Relaxed structures: In0.1875Al0.8125As0.9375Sb0.0625/In0.6875Al0.125Ga0.1875As on InP(001)

Each layer is strained to the substrate's lattice, and an alloy is one quasirandom cell.

Bulk In0.1875Al0.8125As0.9375Sb0.0625, strained in its (001) plane (13 Al, 15 As, 3 In and 1 Sb atoms), relaxed in r2SCAN+rVV10:
32
Lattice="8.3226 0 0 0 8.3226 0 0 0 11.3061" pbc="T T T"
In 0.056 0.033 0.626
Al 4.103 0.032 0.619
Al 4.181 4.132 0.705
Al 8.298 4.129 0.7
As 2.078 4.065 2.035
As 2.18 0.099 2.124
As 6.242 4.148 2.137
Sb 6.156 0 2.228
Al 2.098 2.107 3.551
Al 6.237 2.193 3.635
Al 6.235 6.12 3.649
In 2.097 6.22 3.558
As 0.01 2.098 4.955
As 4.16 2.11 4.974
As 4.241 6.219 5.087
As 8.25 6.225 5.066
Al 4.192 0.034 6.369
Al 8.292 0.031 6.365
Al 4.174 4.132 6.385
Al 8.306 4.131 6.384
As 2.079 0.096 7.687
As 2.088 4.061 7.662
As 6.241 0.011 7.797
As 6.227 4.149 7.772
Al 2.092 2.109 9.132
In 2.095 6.214 9.134
Al 6.226 2.095 9.158
Al 6.222 6.224 9.165
As 4.155 2.102 10.545
As 0.001 2.199 10.464
As 8.235 6.127 10.573
As 4.239 6.226 10.654

A superlattice of the two layers (22 Al, 46 As, 4 Ga, 22 In and 2 Sb atoms), relaxed in r2SCAN:
96
Lattice="8.3226 0 0 0 8.3226 0 0 0 35.0117" pbc="T T T"
Al 8.296 4.164 0.721
In 0.054 8.319 0.677
Al 4.093 8.322 0.677
Al 4.177 4.162 0.763
As 2.067 4.088 2.072
As 2.175 0.086 2.173
As 6.248 4.171 2.171
Sb 6.152 8.309 2.27
Al 2.094 2.112 3.569
Al 6.238 2.2 3.648
In 2.093 6.221 3.612
Al 6.237 6.12 3.699
As 0.007 2.1 4.969
As 4.16 2.114 4.985
As 4.242 6.221 5.124
As 8.248 6.227 5.107
Al 4.193 0.041 6.386
Al 8.291 0.038 6.383
Al 4.175 4.13 6.401
Al 8.305 4.128 6.402
As 2.079 0.099 7.696
As 2.088 4.06 7.669
As 6.243 0.013 7.808
As 6.228 4.148 7.779
Al 2.092 2.112 9.131
In 2.093 6.212 9.136
Al 6.229 2.099 9.157
Al 6.226 6.222 9.168
As 4.157 2.103 10.526
As 0.003 2.207 10.456
As 8.235 6.121 10.578
As 4.242 6.224 10.647
In 0.051 0.04 11.913
Al 4.106 0.039 11.899
Al 4.181 4.125 11.99
Al 8.298 4.122 12.014
As 2.095 4.052 13.333
As 2.185 0.11 13.39
As 6.222 4.132 13.435
Sb 6.153 0.012 13.507
Al 2.121 2.09 14.847
In 2.118 6.233 14.81
Al 6.225 2.183 14.945
Al 6.221 6.125 14.907
As 0.024 2.106 16.199
As 8.253 6.213 16.249
As 4.161 2.026 16.297
As 4.245 6.294 16.343
Ga 4.202 0 17.747
In 8.292 0.007 17.78
In 4.164 4.153 17.827
In 8.314 4.152 17.838
As 2.202 0.01 19.181
As 6.128 8.246 19.293
As 2.091 4.144 19.356
As 6.224 4.246 19.41
In 6.19 2.056 20.828
In 2.145 6.285 20.807
Al 6.185 6.269 20.791
In 2.163 2.031 20.859
As 8.222 6.266 22.153
As 8.32 2.069 22.302
As 4.268 6.244 22.366
As 4.198 2.076 22.516
Al 4.192 4.202 23.803
In 8.284 4.213 23.785
Ga 4.203 8.279 23.799
In 8.288 8.28 23.791
As 2.184 4.173 25.201
As 2.179 8.306 25.174
As 6.127 4.265 25.314
As 6.148 8.228 25.287
In 2.145 2.059 26.764
In 6.193 2.065 26.759
In 2.127 6.258 26.765
Ga 6.18 6.269 26.756
As 8.212 6.255 28.13
As 8.316 2.075 28.254
As 4.259 6.346 28.287
As 4.184 1.963 28.412
In 4.208 4.195 29.764
In 8.254 4.207 29.751
Ga 4.204 8.272 29.826
In 8.284 8.282 29.783
As 2.075 4.182 31.214
As 2.17 8.29 31.218
As 6.155 8.206 31.348
As 6.223 4.273 31.397
In 2.118 2.098 32.754
In 6.205 2.073 32.801
In 2.11 6.213 32.81
Al 6.202 6.238 32.855
As 8.238 6.139 34.247
As 0.01 2.186 34.287
As 4.149 2.099 34.408
As 4.232 6.223 34.367
